Relaxed structures from a DFT study of Hf on Ga's site in GaAs (F-43m)

They can include metastable forms, forms that only their symmetry keeps from distorting, and reference structures, such as a clean host or a free molecule. Many lattices were held, and may come from another functional. Learned potentials proposed many of the starting structures, and made any amorphous part.

A supercell with the defect (108 As, 107 Ga and 1 Hf atoms, charge +1), relaxed in r2SCAN:
216
Lattice="0 0 -17.0037 17.0042 0 0 0 -17.0043 0" pbc="T T T"
Ga 16.96 -16.98 -16.96
Ga 14.16 -14.162 -16.997
Ga 2.81 -14.126 -16.961
Ga 11.336 -11.334 -17.001
Ga 16.997 -11.326 -16.997
Ga 2.834 -8.502 -17
Ga 8.504 -8.502 -17
Ga 14.168 -8.502 -17.001
Ga 5.675 -5.677 -16.997
Ga 11.337 -5.67 -17.001
Ga 2.854 -2.877 -16.96
Ga 8.511 -2.841 -16.996
Ga 5.712 -0.02 -16.961
Ga 11.336 0 -17
As 1.415 -15.585 -15.574
As 7.102 -15.582 -15.57
As 12.75 -15.586 -15.585
As 9.919 -12.751 -15.586
As 15.585 -12.751 -15.585
As 4.256 -12.737 -15.571
As 1.416 -9.916 -15.584
As 7.086 -9.918 -15.585
As 12.752 -9.918 -15.586
As 4.252 -7.088 -15.585
As 9.919 -7.085 -15.586
As 15.586 -7.085 -15.586
As 1.412 -4.267 -15.57
As 7.087 -4.253 -15.585
As 12.752 -4.252 -15.585
As 4.253 -1.418 -15.576
As 9.922 -1.418 -15.585
As 15.571 -1.422 -15.571
Ga 14.159 -16.999 -14.158
Ga 5.669 -14.17 -14.162
Ga 11.335 -14.167 -14.167
Ga 16.997 -14.162 -14.16
Ga 2.83 -11.325 -14.158
Ga 8.503 -11.335 -14.168
Ga 14.168 -11.334 -14.167
Ga 5.671 -8.502 -14.167
Ga 11.336 -8.502 -14.168
Ga 17.002 -8.501 -14.167
Ga 2.839 -5.68 -14.158
Ga 8.505 -5.671 -14.167
Ga 14.169 -5.669 -14.168
Ga 0 -2.834 -14.162
Ga 5.676 -2.841 -14.161
Ga 11.336 -2.837 -14.168
Ga 2.834 0 -14.157
Ga 8.514 -0.005 -14.158
As 15.584 -15.586 -12.75
As 1.416 -12.75 -12.751
As 7.086 -12.752 -12.753
As 12.752 -12.751 -12.753
As 9.919 -9.918 -12.753
As 15.585 -9.918 -12.753
As 7.086 -7.085 -12.753
As 12.753 -7.085 -12.753
As 4.252 -4.253 -12.75
As 9.919 -4.252 -12.753
As 15.586 -4.252 -12.753
As 1.416 -1.417 -12.75
As 7.087 -1.418 -12.75
As 12.75 -1.419 -12.75
As 4.252 -15.586 -12.75
As 9.922 -15.585 -12.749
As 4.253 -9.916 -12.75
As 1.415 -7.088 -12.75
Ga 2.834 -14.167 -11.336
Ga 8.505 -14.168 -11.336
Ga 14.167 -14.167 -11.335
Ga 5.671 -11.334 -11.336
Ga 11.336 -11.335 -11.336
Ga 17.001 -11.333 -11.336
Ga 2.834 -8.503 -11.336
Ga 8.504 -8.502 -11.336
Ga 14.168 -8.502 -11.336
Ga 5.671 -5.671 -11.336
Ga 11.336 -5.67 -11.336
Ga 17.002 -5.671 -11.337
Ga 2.834 -2.838 -11.336
Ga 8.505 -2.837 -11.336
Ga 14.168 -2.837 -11.336
Ga 5.672 0 -11.336
Ga 11.337 0 -11.336
Ga 17.001 0 -11.336
As 1.416 -15.586 -9.922
As 7.087 -15.586 -9.922
As 12.75 -15.585 -9.922
As 4.251 -12.75 -9.922
As 9.919 -12.752 -9.92
As 15.585 -12.751 -9.92
As 1.415 -9.916 -9.922
As 7.086 -9.918 -9.92
As 12.752 -9.918 -9.92
As 4.253 -7.088 -9.923
As 9.919 -7.085 -9.92
As 15.585 -7.085 -9.92
As 1.416 -4.253 -9.922
As 7.086 -4.253 -9.92
As 12.752 -4.252 -9.92
As 4.251 -1.417 -9.922
As 9.922 -1.419 -9.923
As 15.584 -1.417 -9.922
Ga 8.514 -17 -8.513
Ga -0.002 -14.169 -8.51
Ga 5.675 -14.163 -8.512
Ga 11.336 -14.168 -8.504
Ga 2.838 -11.325 -8.513
Ga 8.505 -11.334 -8.505
Ga 14.168 -11.335 -8.504
Ga 5.671 -8.502 -8.504
Ga 11.336 -8.502 -8.504
Ga 17.001 -8.503 -8.505
Ga 2.829 -5.68 -8.514
Ga 8.504 -5.669 -8.503
Ga 14.168 -5.671 -8.505
Ga 5.668 -2.835 -8.51
Ga 11.336 -2.837 -8.504
Ga 16.996 -2.841 -8.512
Ga 2.834 0 -8.514
Ga 14.159 -0.004 -8.513
As 4.251 -15.584 -7.097
As 9.921 -15.586 -7.088
As 15.572 -15.582 -7.1
As 7.086 -12.751 -7.087
As 12.752 -12.751 -7.087
As 1.411 -12.738 -7.101
As 4.251 -9.916 -7.088
As 9.919 -9.918 -7.087
As 15.585 -9.918 -7.087
As 1.416 -7.087 -7.088
As 7.086 -7.085 -7.087
As 12.752 -7.085 -7.087
As 4.255 -4.267 -7.101
As 9.919 -4.252 -7.087
As 15.585 -4.253 -7.087
As 1.414 -1.419 -7.097
As 7.101 -1.422 -7.102
As 12.75 -1.417 -7.088
Ga 5.711 -16.981 -5.714
Ga 8.511 -14.163 -5.676
Ga 14.162 -14.169 -5.669
Ga 2.854 -14.127 -5.71
Ga -0.001 -11.328 -5.669
Ga 5.675 -11.326 -5.676
Ga 11.337 -11.333 -5.671
Ga 2.834 -8.502 -5.672
Ga 8.505 -8.502 -5.671
Ga 14.167 -8.502 -5.671
Ga 5.669 -5.676 -5.669
Ga 11.335 -5.671 -5.671
Ga 16.997 -5.678 -5.676
Ga 2.811 -2.878 -5.711
Ga 8.51 -2.835 -5.668
Ga 14.16 -2.841 -5.676
Ga 11.336 0 -5.671
Ga 16.963 -0.02 -5.709
As 7.097 -15.586 -4.254
As 12.75 -15.586 -4.252
As 1.356 -15.526 -4.312
As 9.921 -12.75 -4.252
As 4.252 -12.741 -4.254
As 15.572 -12.738 -4.257
As 1.416 -9.916 -4.252
As 7.087 -9.916 -4.252
As 12.75 -9.916 -4.253
As 4.251 -7.088 -4.252
As 9.923 -7.089 -4.253
As 15.584 -7.087 -4.252
As 1.414 -4.263 -4.252
As 7.102 -4.268 -4.256
As 12.75 -4.253 -4.252
As 4.321 -1.486 -4.325
As 9.922 -1.418 -4.252
As 15.575 -1.418 -4.254
Ga 5.712 -14.127 -2.858
Ga 16.959 -2.876 -2.857
Ga 11.336 -14.167 -2.834
Ga 16.961 -14.128 -2.814
Ga 2.834 -11.324 -2.834
Ga 8.514 -11.325 -2.839
Ga 14.159 -11.325 -2.83
Ga 5.672 -8.502 -2.834
Ga 11.337 -8.503 -2.834
Ga 17.001 -8.502 -2.834
Ga 2.834 -5.68 -2.833
Ga 8.515 -5.681 -2.829
Ga 14.159 -5.68 -2.838
Ga 5.712 -2.877 -2.814
Ga 11.336 -2.838 -2.834
Hf 2.841 -0.007 -2.827
Ga 8.514 -0.001 -2.834
Ga 14.158 0 -2.834
As 9.922 -15.586 -1.417
As 15.575 -15.584 -1.416
As 12.75 -12.75 -1.417
As 1.414 -12.741 -1.416
As 7.101 -12.737 -1.412
As 4.252 -9.916 -1.417
As 9.922 -9.916 -1.415
As 15.584 -9.916 -1.417
As 1.416 -7.088 -1.416
As 7.087 -7.088 -1.416
As 12.75 -7.088 -1.415
As 4.253 -4.262 -1.416
As 9.922 -4.253 -1.416
As 15.571 -4.267 -1.412
As 7.096 -1.419 -1.415
As 12.75 -1.417 -1.417
As 4.321 -15.514 -1.348
As 1.344 -1.486 -1.347
Ga 8.51 -14.17 0.001
Ga 5.669 -11.328 0.001
Ga 0 -5.676 0.001
Ga 14.162 -2.835 0.001
